Relaxed point defects in Ga3AlO6 (P-1)

Each is one defect in a periodic cell, named by the atoms that it adds and removes. Nearby atoms may have rearranged, and its site needn't be the most stable one. Unless it was free, the lattice is the bulk crystal's, which may come from another functional.

P in place of one Ga atom (Al10Ga29O60P), loosely relaxed in r2SCAN:
100
Lattice="4.5004 7.4543 5.6025 7.4972 -4.6652 5.5853 9.0047 -1.3901 -5.5928" pbc="T T T"
O 7.498 -1.028 -4.255
O 12.031 -2.659 -2.188
O 9.011 -2.436 -2.141
P 12.312 0.701 -1.873
Ga 6.108 0.642 -1.671
Ga 9.16 0.786 -1.662
O 13.368 -0.536 -1.54
O 10.884 -0.04 -1.504
O 4.544 -0.299 -1.411
O 7.658 -0.296 -1.317
Al 13.488 -2.31 -1.047
Ga 10.552 -2.23 -1.038
Al 7.552 -2.144 -0.987
Ga 11.996 3.833 -1.008
O 13.53 -4.05 -0.356
O 5.966 1.993 -0.381
O 9.043 2.068 -0.329
O 11.898 2.169 -0.094
O 14.943 -2.052 0.32
O 6.067 -1.996 0.333
O 9.018 -2.013 0.346
O 12.022 -2.016 0.304
O 10.374 4.087 0.391
O 13.581 4.103 0.365
Al 4.53 2.138 0.895
Al 15.002 -3.874 0.997
Ga 12.002 -3.873 1.064
Ga 7.512 2.191 1.051
Ga 13.434 2.237 1.083
Al 10.494 2.254 1.069
O 4.494 0.308 1.274
O 13.506 0.3 1.298
O 10.467 0.37 1.315
O 1.519 0.289 1.379
O 7.502 0.303 1.397
Ga 3.015 -0.736 1.64
Ga 15.011 -0.702 1.629
Ga 11.969 -0.639 1.609
Ga 5.987 -0.685 1.655
Ga 9.014 -0.695 1.674
Ga 10.512 5.385 1.681
Ga 13.49 5.405 1.669
O 10.438 -3.501 2.139
O 16.471 -3.525 2.133
O 3.071 2.312 2.124
O 5.91 2.518 2.098
O 7.572 -3.511 2.165
O 13.579 -3.512 2.152
O 9.03 2.549 2.202
O 15.036 2.52 2.166
O 11.914 2.611 2.282
O 5.927 -1.221 3.404
O 17.935 -1.155 3.434
O 11.917 -1.119 3.391
O 15.065 -1.138 3.415
O 7.444 4.921 3.424
O 9.032 -1.119 3.457
O 4.573 4.968 3.456
O 10.611 4.981 3.466
Ga 7.513 -4.021 3.924
Ga 10.518 -3.969 3.906
Ga 14.988 2.057 3.935
Ga 17.976 2.07 3.927
Ga 5.825 2.199 3.911
Ga 8.932 2.05 3.964
Ga 11.942 2.099 4.016
O 7.354 1.123 4.186
O 13.463 1.078 4.211
O 19.487 1.074 4.216
O 16.487 1.047 4.259
O 10.452 1.05 4.303
Ga 7.454 -0.772 4.526
Ga 13.49 -0.809 4.5
Ga 9.01 5.26 4.54
Al 10.492 -0.781 4.59
Al 16.499 -0.775 4.605
Al 6.012 5.283 4.608
O 7.451 -2.673 5.238
O 10.543 -2.626 5.202
O 8.965 3.403 5.255
O 14.948 3.377 5.267
O 6.033 3.46 5.252
O 12.063 3.475 5.264
O 11.93 -0.671 5.944
O 9.043 -0.625 5.95
O 15.007 -0.611 5.912
O 7.476 5.399 5.937
Ga 8.963 -2.52 6.553
Al 7.469 3.573 6.586
Al 13.499 3.579 6.598
Ga 10.504 3.598 6.653
O 7.491 1.732 6.901
O 13.484 1.742 6.911
O 10.513 1.702 6.986
O 16.491 1.716 7
Ga 14.975 0.712 7.232
Ga 8.986 0.722 7.259
Ga 12.019 0.675 7.25
O 8.925 3.919 7.741
O 13.536 2.455 9.863

P in place of one Ga atom (Al10Ga29O60P, charge +1, atomic moments summing to 0.8 μB), loosely relaxed in r2SCAN:
100
Lattice="4.5004 7.4543 5.6025 7.4972 -4.6652 5.5853 9.0047 -1.3901 -5.5928" pbc="T T T"
O 7.505 -1.013 -4.273
O 10.515 -0.958 -4.14
O 8.949 -2.519 -2.185
O 12.042 -2.509 -2.177
Ga 6.023 0.68 -1.684
Ga 9.006 0.71 -1.588
Ga 12.004 0.68 -1.586
O 4.506 -0.307 -1.414
O 7.53 -0.333 -1.369
O 10.496 -0.308 -1.36
O 13.499 -0.322 -1.363
Ga 10.493 -2.208 -1.05
Al 7.511 -2.185 -1.014
Al 13.485 -2.169 -1.03
Ga 11.999 3.882 -1.042
O 13.498 -3.997 -0.389
O 6.004 2.006 -0.358
O 11.969 2.025 -0.324
O 9.055 2.062 -0.337
O 6.04 -1.986 0.315
O 8.959 -2.036 0.343
O 12.045 -1.986 0.325
O 14.968 -2.039 0.347
O 10.472 4.024 0.367
O 13.557 4.088 0.351
Al 14.952 -3.88 0.884
Al 4.537 2.174 0.905
Ga 12 -3.847 1.043
Al 10.496 2.202 1.033
Ga 7.507 2.209 1.074
Ga 13.519 2.219 1.079
O 4.476 0.377 1.313
O 10.486 0.357 1.332
O 7.519 0.312 1.382
O 13.525 0.321 1.368
Ga 3.022 -0.696 1.638
Ga 5.98 -0.653 1.622
Ga 11.996 -0.65 1.641
Ga 15.029 -0.693 1.641
Ga 9.02 -0.717 1.672
Ga 10.529 5.369 1.657
Ga 13.488 5.412 1.656
O 16.667 -3.566 2.112
O 7.561 -3.51 2.149
O 10.436 -3.505 2.136
O 13.608 -3.509 2.134
O 2.843 2.481 2.136
O 5.898 2.535 2.146
O 9.059 2.544 2.19
O 11.942 2.539 2.169
O 15.075 2.553 2.174
O 15.096 -1.168 3.418
O 17.943 -1.161 3.431
O 5.894 -1.112 3.388
O 11.967 -1.124 3.406
O 4.554 4.902 3.443
O 7.435 4.926 3.418
O 10.58 4.925 3.433
O 9.062 -1.144 3.47
Ga 7.503 -3.998 3.913
Ga 10.49 -3.954 3.916
Ga 5.988 2.118 3.936
Ga 15.02 2.068 3.941
Ga 17.98 2.112 3.918
Ga 9.009 2.051 3.96
Ga 11.974 2.089 3.952
O 7.479 1.071 4.216
O 13.497 1.086 4.201
O 19.478 1.086 4.191
O 10.501 1.023 4.299
O 16.515 1.046 4.261
Ga 7.456 -0.836 4.503
Ga 13.525 -0.798 4.515
Ga 9.003 5.26 4.519
Al 10.538 -0.823 4.585
Al 16.519 -0.781 4.593
Al 6.008 5.276 4.585
O 7.295 -2.658 5.171
O 10.682 -2.617 5.176
O 8.956 3.41 5.248
O 12.038 3.444 5.234
O 6.043 3.454 5.24
O 14.957 3.402 5.252
O 15.046 -0.604 5.925
O 7.447 5.435 5.945
O 11.956 -0.659 5.964
O 9.045 -0.712 6.053
Al 7.494 3.595 6.59
Ga 10.502 3.603 6.64
Al 13.489 3.587 6.588
P 9.008 -2.457 6.798
O 7.499 1.751 6.906
O 13.491 1.753 6.915
O 10.509 1.706 6.979
O 16.52 1.718 6.973
Ga 12.023 0.696 7.245
Ga 14.993 0.74 7.233
Ga 8.986 0.74 7.267
O 8.934 3.951 7.735
O 13.507 2.458 9.886

P in place of one Ga atom (Al10Ga29O60P, charge +2), loosely relaxed in HSE06:
100
Lattice="4.5004 7.4543 5.6025 7.4972 -4.6652 5.5853 9.0047 -1.3901 -5.5928" pbc="T T T"
O 7.496 -1.057 -4.291
O 10.512 -1.068 -4.188
O 8.996 -2.466 -2.174
O 12.054 -2.503 -2.153
Ga 6.047 0.645 -1.654
P 12.008 0.678 -1.685
Ga 9.014 0.763 -1.68
O 10.718 -0.155 -1.458
O 4.509 -0.299 -1.367
O 13.275 -0.181 -1.389
O 7.582 -0.321 -1.323
Ga 12.01 3.905 -1.093
Ga 10.522 -2.266 -1.036
Al 7.535 -2.173 -1.011
Al 13.469 -2.244 -0.98
O 11.981 1.826 -0.655
O 13.527 -4.03 -0.36
O 5.967 1.992 -0.348
O 9.061 2.033 -0.344
O 6.057 -1.991 0.332
O 9.018 -2.031 0.334
O 12.037 -2.002 0.339
O 14.922 -2.019 0.337
O 10.531 3.948 0.357
O 13.501 4.01 0.359
Al 14.971 -3.882 0.983
Al 4.538 2.165 0.962
Ga 12.004 -3.894 1.088
Ga 7.494 2.184 1.067
Al 10.422 2.168 1.063
Ga 13.593 2.194 1.141
O 10.483 0.331 1.281
O 13.518 0.295 1.34
O 4.466 0.361 1.34
O 7.508 0.297 1.398
Ga 3.006 -0.713 1.647
Ga 5.969 -0.659 1.635
Ga 10.537 5.329 1.645
Ga 13.488 5.395 1.638
Ga 9.013 -0.718 1.666
Ga 11.984 -0.662 1.663
Ga 15.029 -0.705 1.66
O 7.576 -3.504 2.147
O 16.443 -3.536 2.128
O 11.947 2.449 2.096
O 10.446 -3.533 2.175
O 13.566 -3.542 2.168
O 5.914 2.514 2.158
O 9.032 2.525 2.203
O 15.103 2.537 2.227
O 3.052 2.489 2.429
O 15.071 -1.151 3.435
O 11.926 -1.126 3.436
O 17.952 -1.122 3.414
O 5.876 -1.029 3.429
O 4.575 4.949 3.441
O 7.442 4.92 3.44
O 10.597 4.93 3.434
O 9.044 -1.111 3.458
Ga 7.524 -3.99 3.906
Ga 11.978 2.098 3.928
Ga 17.989 2.093 3.934
Ga 5.958 2.173 3.935
Ga 10.495 -3.965 3.956
Ga 15.031 2.02 3.988
Ga 8.985 2.064 3.978
O 7.426 1.122 4.23
O 13.482 1.077 4.188
O 16.534 1.03 4.294
O 10.496 1.066 4.27
Ga 7.458 -0.773 4.522
Ga 13.504 -0.81 4.528
Ga 9.015 5.258 4.526
Al 10.496 -0.77 4.612
Al 16.52 -0.802 4.585
Al 6.013 5.279 4.6
O 7.429 -2.643 5.212
O 12.068 3.449 5.212
O 10.521 -2.628 5.308
O 6.018 3.441 5.268
O 8.963 3.412 5.262
O 14.98 3.367 5.278
O 15.043 -0.629 5.938
O 11.932 -0.674 5.99
O 9.046 -0.618 5.968
O 7.448 5.409 5.964
Ga 8.927 -2.491 6.56
Al 7.522 3.59 6.619
Ga 10.518 3.601 6.643
Al 13.51 3.572 6.6
O 7.489 1.747 6.924
O 13.505 1.734 6.911
O 10.518 1.712 6.975
O 16.523 1.664 6.987
Ga 12.025 0.71 7.242
Ga 8.989 0.75 7.244
Ga 14.989 0.71 7.252
O 8.959 3.944 7.758
O 10.503 2.503 9.792
O 13.508 2.461 9.897

P in place of one Ga atom (Al10Ga29O60P), loosely relaxed in HSE06:
100
Lattice="4.5004 7.4543 5.6025 7.4972 -4.6652 5.5853 9.0047 -1.3901 -5.5928" pbc="T T T"
O 7.48 -1.028 -4.272
O 12.046 -2.547 -2.203
O 8.99 -2.432 -2.162
P 12.119 0.765 -1.924
Ga 6.078 0.638 -1.68
Ga 9.095 0.785 -1.674
O 10.774 -0.126 -1.553
O 13.323 -0.323 -1.496
O 4.529 -0.306 -1.437
O 7.619 -0.296 -1.329
Ga 10.537 -2.195 -1.072
Al 13.471 -2.219 -1.044
Al 7.541 -2.148 -0.997
Ga 12.02 3.775 -1.034
O 13.527 -4.017 -0.385
O 5.968 1.986 -0.391
O 9.034 2.057 -0.339
O 11.937 2.205 -0.004
O 6.072 -2.009 0.338
O 9.011 -2.003 0.343
O 12.03 -1.985 0.303
O 14.93 -2.022 0.328
O 10.338 4.075 0.428
O 13.623 4.095 0.375
Al 4.54 2.104 0.885
Ga 11.998 -3.853 1.042
Al 14.98 -3.86 0.982
Ga 7.52 2.188 1.062
Al 10.518 2.27 1.119
Ga 13.446 2.25 1.14
O 4.51 0.272 1.223
O 1.487 0.272 1.324
O 10.486 0.37 1.317
O 7.51 0.299 1.39
O 13.522 0.314 1.353
Ga 3.006 -0.706 1.61
Ga 5.998 -0.686 1.634
Ga 11.985 -0.624 1.615
Ga 9.027 -0.679 1.662
Ga 15.02 -0.691 1.651
Ga 10.493 5.403 1.675
Ga 13.467 5.405 1.653
O 10.44 -3.502 2.123
O 13.562 -3.519 2.147
O 16.455 -3.537 2.117
O 3.063 2.158 2.056
O 5.91 2.476 2.119
O 7.564 -3.519 2.183
O 9.035 2.514 2.223
O 15.058 2.507 2.183
O 11.93 2.615 2.353
O 17.948 -1.155 3.438
O 5.903 -1.105 3.407
O 9.038 -1.102 3.442
O 11.939 -1.101 3.391
O 15.075 -1.132 3.427
O 4.582 4.944 3.446
O 7.455 4.927 3.417
O 10.595 4.998 3.456
Ga 7.511 -4.058 3.929
Ga 10.51 -3.982 3.881
Ga 5.904 2.147 3.92
Ga 17.996 2.061 3.945
Ga 8.972 2.038 3.983
Ga 15.01 2.051 3.95
Ga 11.97 2.076 4.062
O 19.493 1.043 4.234
O 7.406 1.106 4.211
O 13.493 1.074 4.24
O 10.477 1.04 4.331
O 16.504 1.048 4.269
Ga 7.463 -0.786 4.512
Ga 13.5 -0.817 4.508
Ga 9.009 5.254 4.534
Al 10.502 -0.8 4.582
Al 16.513 -0.783 4.627
Al 6.021 5.261 4.614
O 7.431 -2.667 5.203
O 10.541 -2.634 5.158
O 6.046 3.435 5.228
O 14.959 3.407 5.233
O 8.981 3.398 5.258
O 12.068 3.47 5.278
O 15.001 -0.621 5.94
O 7.483 5.387 5.948
O 11.935 -0.692 5.966
O 9.045 -0.646 5.963
Ga 8.942 -2.535 6.523
Al 7.486 3.567 6.594
Al 13.494 3.595 6.599
Ga 10.51 3.591 6.667
O 7.504 1.721 6.915
O 13.484 1.744 6.912
O 10.518 1.688 7.001
O 16.479 1.731 6.979
Ga 12.026 0.671 7.246
Ga 14.976 0.725 7.233
Ga 8.992 0.711 7.261
O 8.943 3.902 7.761
O 13.538 2.44 9.839

P in place of one Ga atom (Al10Ga29O60P, charge +1, atomic moments summing to 0.7 μB), loosely relaxed in HSE06:
100
Lattice="4.5004 7.4543 5.6025 7.4972 -4.6652 5.5853 9.0047 -1.3901 -5.5928" pbc="T T T"
O 7.485 -1.054 -4.282
O 12.048 -2.495 -2.163
O 9.004 -2.432 -2.159
Ga 6.063 0.649 -1.659
Ga 9.058 0.779 -1.683
P 12.099 0.839 -1.74
O 10.784 -0.026 -1.474
O 4.521 -0.306 -1.401
O 13.284 -0.193 -1.373
O 7.603 -0.305 -1.322
Al 7.541 -2.158 -1.001
Ga 10.534 -2.227 -1.034
Al 13.464 -2.212 -0.992
Ga 12.008 3.858 -1.037
O 13.522 -4.02 -0.37
O 5.965 1.991 -0.355
O 11.938 1.898 -0.305
O 9.048 2.042 -0.337
O 6.065 -1.999 0.335
O 9.019 -2.021 0.338
O 12.027 -1.996 0.329
O 14.924 -2.019 0.337
O 10.49 3.99 0.371
O 13.517 4.03 0.364
Al 14.976 -3.88 0.981
Al 4.511 2.144 0.954
Al 10.481 2.163 1.038
Ga 12.003 -3.892 1.067
Ga 7.507 2.18 1.064
Ga 13.526 2.183 1.106
O 4.486 0.319 1.285
O 10.476 0.321 1.319
O 1.485 0.283 1.356
O 7.506 0.292 1.397
O 13.522 0.286 1.379
Ga 3.001 -0.7 1.639
Ga 5.977 -0.671 1.639
Ga 13.474 5.389 1.647
Ga 9.008 -0.715 1.675
Ga 11.983 -0.66 1.657
Ga 15.031 -0.709 1.668
Ga 10.521 5.342 1.66
O 10.443 -3.534 2.15
O 16.439 -3.537 2.119
O 5.916 2.502 2.14
O 7.572 -3.51 2.156
O 13.562 -3.538 2.158
O 3.035 2.313 2.202
O 9.052 2.516 2.193
O 11.943 2.508 2.176
O 15.075 2.524 2.201
O 15.075 -1.152 3.443
O 17.958 -1.158 3.429
O 11.93 -1.123 3.429
O 5.879 -1.038 3.43
O 7.445 4.915 3.436
O 10.6 4.952 3.448
O 9.034 -1.112 3.46
O 4.57 4.943 3.455
Ga 7.519 -4.009 3.916
Ga 10.502 -3.973 3.926
Ga 17.993 2.085 3.938
Ga 5.93 2.168 3.926
Ga 15.022 2.03 3.964
Ga 8.982 2.057 3.963
Ga 11.976 2.09 3.962
O 7.418 1.126 4.222
O 13.486 1.075 4.215
O 19.501 1.088 4.207
O 16.525 1.033 4.278
O 10.489 1.059 4.291
Ga 7.458 -0.771 4.53
Ga 13.499 -0.814 4.53
Ga 9.013 5.258 4.536
Al 10.495 -0.782 4.605
Al 16.518 -0.799 4.603
Al 6.016 5.272 4.608
O 7.428 -2.651 5.213
O 10.527 -2.63 5.231
O 12.071 3.455 5.23
O 6.025 3.439 5.262
O 8.969 3.404 5.26
O 14.975 3.377 5.259
O 15.036 -0.624 5.942
O 11.933 -0.676 5.98
O 9.04 -0.623 5.959
O 7.46 5.403 5.96
Ga 8.953 -2.511 6.57
Al 7.504 3.58 6.611
Ga 10.514 3.592 6.648
Al 13.504 3.571 6.593
O 7.499 1.733 6.93
O 13.493 1.731 6.918
O 10.516 1.702 6.988
O 16.509 1.674 6.982
Ga 8.994 0.727 7.255
Ga 12.019 0.689 7.252
Ga 14.981 0.71 7.25
O 8.951 3.932 7.757
O 13.517 2.447 9.865

F in place of one O atom (Al10FGa30O59, charge +1), loosely relaxed in r2SCAN:
100
Lattice="4.5004 7.4543 5.6025 7.4972 -4.6652 5.5853 9.0047 -1.3901 -5.5928" pbc="T T T"
O 7.495 -1.035 -4.284
O 12.066 -2.526 -2.16
Ga 6.02 0.657 -1.678
Ga 8.979 0.736 -1.674
O 13.544 -0.354 -1.358
O 4.485 -0.292 -1.377
O 10.481 -0.309 -1.443
Ga 12.024 0.598 -1.441
O 7.522 -0.34 -1.339
Ga 10.489 -2.212 -1.069
Al 7.509 -2.179 -1.013
Al 13.514 -2.2 -1.015
Ga 12.004 3.879 -1.044
O 13.53 -4.01 -0.366
O 5.984 1.996 -0.36
O 9.054 2.046 -0.349
O 11.973 2.021 -0.309
O 6.037 -1.991 0.322
O 8.972 -2.041 0.337
O 12.039 -1.987 0.323
O 14.967 -2.044 0.332
O 13.549 4.069 0.347
O 10.473 4.013 0.355
Al 4.585 2.153 0.918
Ga 11.994 -3.861 1.041
Al 14.968 -3.868 0.979
Al 10.5 2.194 1.024
Ga 7.534 2.192 1.061
Ga 13.522 2.213 1.09
O 10.505 0.342 1.309
O 4.482 0.37 1.337
O 1.525 0.332 1.402
O 7.522 0.305 1.391
O 13.507 0.301 1.374
Ga 3.021 -0.72 1.648
Ga 5.988 -0.666 1.636
Ga 15.023 -0.711 1.642
Ga 9.029 -0.716 1.654
Ga 11.989 -0.689 1.68
Ga 10.524 5.354 1.653
Ga 13.491 5.404 1.658
O 7.563 -3.506 2.146
O 16.436 -3.52 2.119
O 5.937 2.528 2.138
O 10.432 -3.501 2.151
O 13.555 -3.504 2.151
O 9.077 2.539 2.18
O 11.943 2.541 2.167
O 15.078 2.542 2.182
F 3.099 2.508 2.263
O 15.08 -1.153 3.427
O 17.956 -1.174 3.418
O 5.929 -1.147 3.401
O 4.56 4.901 3.443
O 7.431 4.915 3.425
O 10.565 4.93 3.438
O 13.438 4.916 3.421
O 11.937 -1.158 3.451
O 9.074 -1.14 3.451
Ga 7.503 -4.006 3.897
Ga 10.476 -3.95 3.93
Ga 6.005 2.128 3.928
Ga 11.988 2.112 3.949
Ga 15.023 2.054 3.95
Ga 17.982 2.111 3.931
Ga 9.03 2.069 3.951
O 7.498 1.096 4.206
O 13.49 1.082 4.208
O 19.486 1.091 4.194
O 10.52 1.044 4.284
O 16.521 1.037 4.266
Ga 7.478 -0.789 4.504
Ga 13.519 -0.8 4.527
Ga 8.995 5.262 4.532
Al 10.509 -0.78 4.611
Al 16.522 -0.796 4.586
Al 6.007 5.269 4.6
O 7.431 -2.664 5.207
O 6.034 3.443 5.247
O 12.04 3.451 5.24
O 10.528 -2.632 5.297
O 8.962 3.405 5.255
O 14.965 3.393 5.259
O 15.04 -0.615 5.925
O 7.46 5.411 5.947
O 11.942 -0.681 5.983
O 9.061 -0.636 5.963
Ga 8.896 -2.508 6.519
Al 7.496 3.581 6.594
Ga 10.501 3.601 6.64
Al 13.492 3.589 6.589
O 7.49 1.741 6.91
O 13.493 1.75 6.915
O 10.512 1.706 6.976
O 16.511 1.705 6.982
Ga 12.023 0.7 7.248
Ga 14.987 0.724 7.239
Ga 8.985 0.735 7.251
O 8.935 3.94 7.743
O 13.502 2.449 9.871

F in place of one O atom (Al10FGa30O59, charge -1), loosely relaxed in r2SCAN:
100
Lattice="4.5004 7.4543 5.6025 7.4972 -4.6652 5.5853 9.0047 -1.3901 -5.5928" pbc="T T T"
O 7.466 -1.029 -4.301
O 8.905 -2.482 -2.238
O 12.037 -2.513 -2.215
Ga 5.854 0.664 -1.66
Ga 8.909 0.714 -1.651
Ga 11.977 0.708 -1.645
O 4.257 -0.239 -1.451
O 7.41 -0.316 -1.354
O 10.444 -0.286 -1.446
O 13.46 -0.344 -1.339
Ga 10.473 -2.175 -1.113
Al 7.475 -2.155 -1.044
Al 13.479 -2.176 -1.033
Ga 12.069 3.893 -1.033
O 13.533 -4.002 -0.38
O 5.962 2.009 -0.347
O 11.953 1.994 -0.3
O 9.047 2.053 -0.349
O 5.983 -1.967 0.285
O 8.942 -1.996 0.275
O 12.036 -1.985 0.271
O 14.916 -1.997 0.351
O 10.499 4.021 0.37
O 13.563 3.97 0.36
Ga 11.993 -3.853 1.007
Al 14.972 -3.833 0.997
Al 4.485 2.199 0.999
Al 10.51 2.168 1.006
Ga 13.495 2.148 1.121
Ga 7.514 2.184 1.05
O 1.493 0.29 1.214
O 4.481 0.341 1.287
O 10.499 0.324 1.3
O 7.516 0.293 1.369
O 13.498 0.277 1.427
Ga 2.998 -0.711 1.585
Ga 5.981 -0.671 1.63
Ga 11.974 -0.72 1.646
Ga 13.47 5.399 1.58
Ga 9.021 -0.725 1.651
Ga 15.026 -0.706 1.674
Ga 10.498 5.372 1.653
O 10.465 -3.387 2.027
O 7.521 -3.415 2.052
O 5.939 2.488 2.145
O 13.529 -3.503 2.156
O 16.418 -3.49 2.161
O 3.04 2.524 2.174
O 9.085 2.503 2.161
O 11.934 2.519 2.181
O 15.087 2.484 2.187
O 5.923 -1.086 3.413
O 11.952 -1.098 3.437
O 4.552 4.686 3.443
O 7.469 4.686 3.409
O 10.514 4.953 3.434
O 9.08 -1.063 3.451
O 15.102 -1.111 3.462
O 17.997 -1.115 3.457
Ga 7.808 -3.789 3.886
Ga 10.188 -3.734 3.874
Ga 5.965 2.012 3.911
Ga 9.035 2.092 3.942
Ga 15.101 2.043 3.962
Ga 12.028 2.09 3.96
Ga 18.156 2.067 3.961
O 7.512 1.099 4.209
O 13.547 1.1 4.243
F 6.025 6.56 4.177
O 10.533 1.079 4.303
O 16.619 1.055 4.297
Ga 7.489 -0.771 4.55
Ga 8.941 5.308 4.536
Ga 13.515 -0.793 4.551
Al 16.549 -0.782 4.611
Al 10.53 -0.744 4.622
Al 6.015 4.926 4.612
O 14.948 3.417 5.203
O 12.047 3.47 5.197
O 7.379 -2.554 5.315
O 10.606 -2.507 5.291
O 6.04 3.269 5.301
O 8.981 3.385 5.283
O 9.045 -0.571 5.945
O 15.06 -0.606 5.947
O 12.018 -0.603 5.972
O 7.452 5.32 5.958
Ga 8.988 -2.442 6.626
Al 7.533 3.531 6.648
Ga 10.501 3.6 6.624
Al 13.488 3.635 6.555
O 7.517 1.713 6.957
O 10.544 1.705 7.016
O 16.481 1.71 6.978
O 13.503 1.787 6.988
Ga 9.024 0.721 7.276
Ga 12.042 0.694 7.308
Ga 14.977 0.713 7.285
O 8.965 3.909 7.778
O 10.733 2.527 9.779

F in place of one O atom (Al10FGa30O59, atomic moments summing to 0.8 μB), loosely relaxed in r2SCAN:
100
Lattice="4.5004 7.4543 5.6025 7.4972 -4.6652 5.5853 9.0047 -1.3901 -5.5928" pbc="T T T"
O 7.485 -1.04 -4.29
O 8.923 -2.509 -2.212
O 12.056 -2.529 -2.192
Ga 5.933 0.664 -1.657
Ga 8.948 0.713 -1.646
Ga 12.003 0.68 -1.638
O 10.469 -0.302 -1.436
O 4.343 -0.248 -1.426
O 13.493 -0.357 -1.327
O 7.458 -0.329 -1.337
Ga 10.487 -2.191 -1.091
Al 7.492 -2.166 -1.031
Al 13.498 -2.19 -1.022
Ga 12.033 3.889 -1.043
O 13.541 -4.013 -0.371
O 5.959 2.003 -0.34
O 11.965 2.002 -0.323
O 9.049 2.053 -0.35
O 6.005 -1.982 0.306
O 8.954 -2.021 0.301
O 12.037 -2.001 0.299
O 14.947 -2.03 0.348
O 13.564 4.012 0.341
O 10.49 4.021 0.356
Ga 12.006 -3.868 1.011
Al 14.983 -3.857 1.004
Al 4.495 2.191 1.009
Al 10.503 2.179 1
Ga 7.511 2.188 1.052
Ga 13.495 2.163 1.086
O 1.507 0.294 1.258
O 4.49 0.343 1.309
O 10.496 0.336 1.306
O 7.517 0.3 1.382
O 13.501 0.284 1.416
Ga 3.011 -0.712 1.615
Ga 5.987 -0.673 1.643
Ga 9.021 -0.722 1.649
Ga 11.975 -0.705 1.647
Ga 13.486 5.394 1.617
Ga 15.021 -0.715 1.661
Ga 10.514 5.359 1.654
O 7.548 -3.469 2.082
O 10.443 -3.46 2.06
O 13.543 -3.518 2.158
O 16.429 -3.507 2.159
O 3.062 2.533 2.185
O 5.942 2.52 2.152
O 9.075 2.534 2.162
O 11.935 2.534 2.161
O 15.071 2.506 2.172
O 5.94 -1.134 3.417
O 9.076 -1.115 3.444
O 11.934 -1.143 3.429
O 15.084 -1.131 3.448
O 17.972 -1.12 3.436
O 4.572 4.833 3.445
O 7.429 4.835 3.423
O 10.533 4.95 3.44
Ga 7.628 -3.824 3.882
Ga 10.359 -3.773 3.872
Ga 5.977 2.043 3.92
Ga 15.056 2.043 3.942
Ga 9.028 2.082 3.934
Ga 12.006 2.096 3.938
Ga 18.068 2.082 3.945
O 7.508 1.09 4.202
O 13.513 1.089 4.233
O 16.567 1.049 4.28
O 10.522 1.062 4.278
F 6.009 6.824 4.286
Ga 7.499 -0.781 4.547
Ga 13.504 -0.806 4.537
Ga 8.963 5.295 4.535
Al 10.516 -0.76 4.612
Al 16.529 -0.787 4.597
Al 6.006 5.046 4.618
O 14.952 3.399 5.219
O 12.041 3.457 5.209
O 7.434 -2.607 5.295
O 10.563 -2.56 5.28
O 6.038 3.335 5.27
O 8.963 3.398 5.258
O 9.043 -0.587 5.94
O 15.049 -0.61 5.935
O 7.443 5.36 5.946
O 11.984 -0.633 5.955
Al 13.49 3.602 6.544
Al 7.509 3.548 6.62
Ga 10.494 3.594 6.618
Ga 9.002 -2.446 6.659
O 7.497 1.724 6.931
O 10.526 1.706 6.986
O 16.497 1.701 6.977
O 13.494 1.773 6.971
Ga 9.001 0.73 7.258
Ga 12.027 0.69 7.264
Ga 14.978 0.716 7.254
O 8.948 3.917 7.756
O 10.633 2.525 9.775

F in place of one O atom (Al10FGa30O59, charge +1), relaxed in HSE06:
100
Lattice="4.5004 7.4543 5.6025 7.4972 -4.6652 5.5853 9.0047 -1.3901 -5.5928" pbc="T T T"
O 7.497 -1.054 -4.276
O 8.944 -2.524 -2.183
O 12.066 -2.536 -2.164
Ga 6.042 0.665 -1.643
Ga 8.999 0.706 -1.642
Ga 12.031 0.657 -1.634
O 4.478 -0.269 -1.381
O 10.502 -0.309 -1.405
O 13.519 -0.366 -1.318
O 7.525 -0.34 -1.313
Ga 10.499 -2.198 -1.065
Al 7.508 -2.179 -1.012
Al 13.514 -2.201 -1.005
Ga 12.003 3.877 -1.048
O 13.542 -4.025 -0.367
O 9.05 2.044 -0.35
O 5.962 1.998 -0.333
O 11.983 2.007 -0.344
O 6.026 -2.001 0.338
O 8.963 -2.045 0.348
O 12.038 -2.017 0.341
O 13.574 4.066 0.329
O 14.971 -2.054 0.359
O 10.478 4.02 0.358
Ga 12.016 -3.882 1.022
Al 14.99 -3.876 1.015
Al 4.509 2.184 1.026
Al 10.496 2.185 1.003
Ga 7.512 2.192 1.063
Ga 13.494 2.177 1.069
O 1.515 0.287 1.314
O 4.495 0.337 1.334
O 10.493 0.337 1.322
O 7.513 0.3 1.4
O 13.503 0.287 1.4
Ga 3.018 -0.711 1.653
Ga 5.99 -0.675 1.656
Ga 9.018 -0.711 1.657
Ga 11.979 -0.686 1.655
Ga 15.013 -0.716 1.66
Ga 10.521 5.354 1.659
Ga 13.494 5.395 1.655
O 10.427 -3.536 2.123
O 13.552 -3.543 2.17
O 16.443 -3.54 2.158
O 3.073 2.521 2.19
O 5.948 2.532 2.17
O 9.065 2.539 2.174
O 11.939 2.538 2.154
O 15.054 2.517 2.165
O 5.96 -1.168 3.424
O 9.068 -1.157 3.442
O 11.923 -1.174 3.426
O 15.061 -1.146 3.44
O 17.952 -1.117 3.424
O 4.584 4.993 3.449
O 7.41 4.994 3.436
O 10.55 4.954 3.447
Ga 7.388 -3.852 3.888
Ga 10.61 -3.788 3.881
Ga 5.988 2.052 3.934
Ga 9.021 2.068 3.937
Ga 11.984 2.102 3.93
Ga 15.001 2.051 3.933
Ga 17.953 2.097 3.932
O 7.507 1.081 4.204
O 13.478 1.081 4.206
O 16.496 1.047 4.271
O 10.512 1.057 4.269
Ga 13.495 -0.81 4.534
Ga 8.986 5.278 4.538
Ga 7.507 -0.787 4.553
Al 10.504 -0.767 4.608
Al 16.508 -0.794 4.591
Al 6.001 5.144 4.624
O 6.032 3.387 5.238
O 8.943 3.406 5.239
O 12.032 3.442 5.226
O 14.957 3.39 5.239
O 7.475 -2.66 5.255
O 10.529 -2.61 5.255
O 9.043 -0.611 5.948
O 15.038 -0.611 5.939
O 7.429 5.411 5.939
O 11.961 -0.65 5.955
Al 7.488 3.56 6.601
Ga 10.484 3.586 6.618
Al 13.49 3.576 6.557
Ga 9.011 -2.467 6.684
O 7.481 1.724 6.914
O 13.486 1.75 6.921
O 10.506 1.704 6.975
O 16.507 1.694 6.981
Ga 8.982 0.732 7.248
Ga 12.014 0.7 7.237
Ga 14.977 0.73 7.231
O 8.931 3.915 7.743
O 12.064 3.921 7.742
O 10.487 2.508 9.794
F 13.509 2.533 9.831
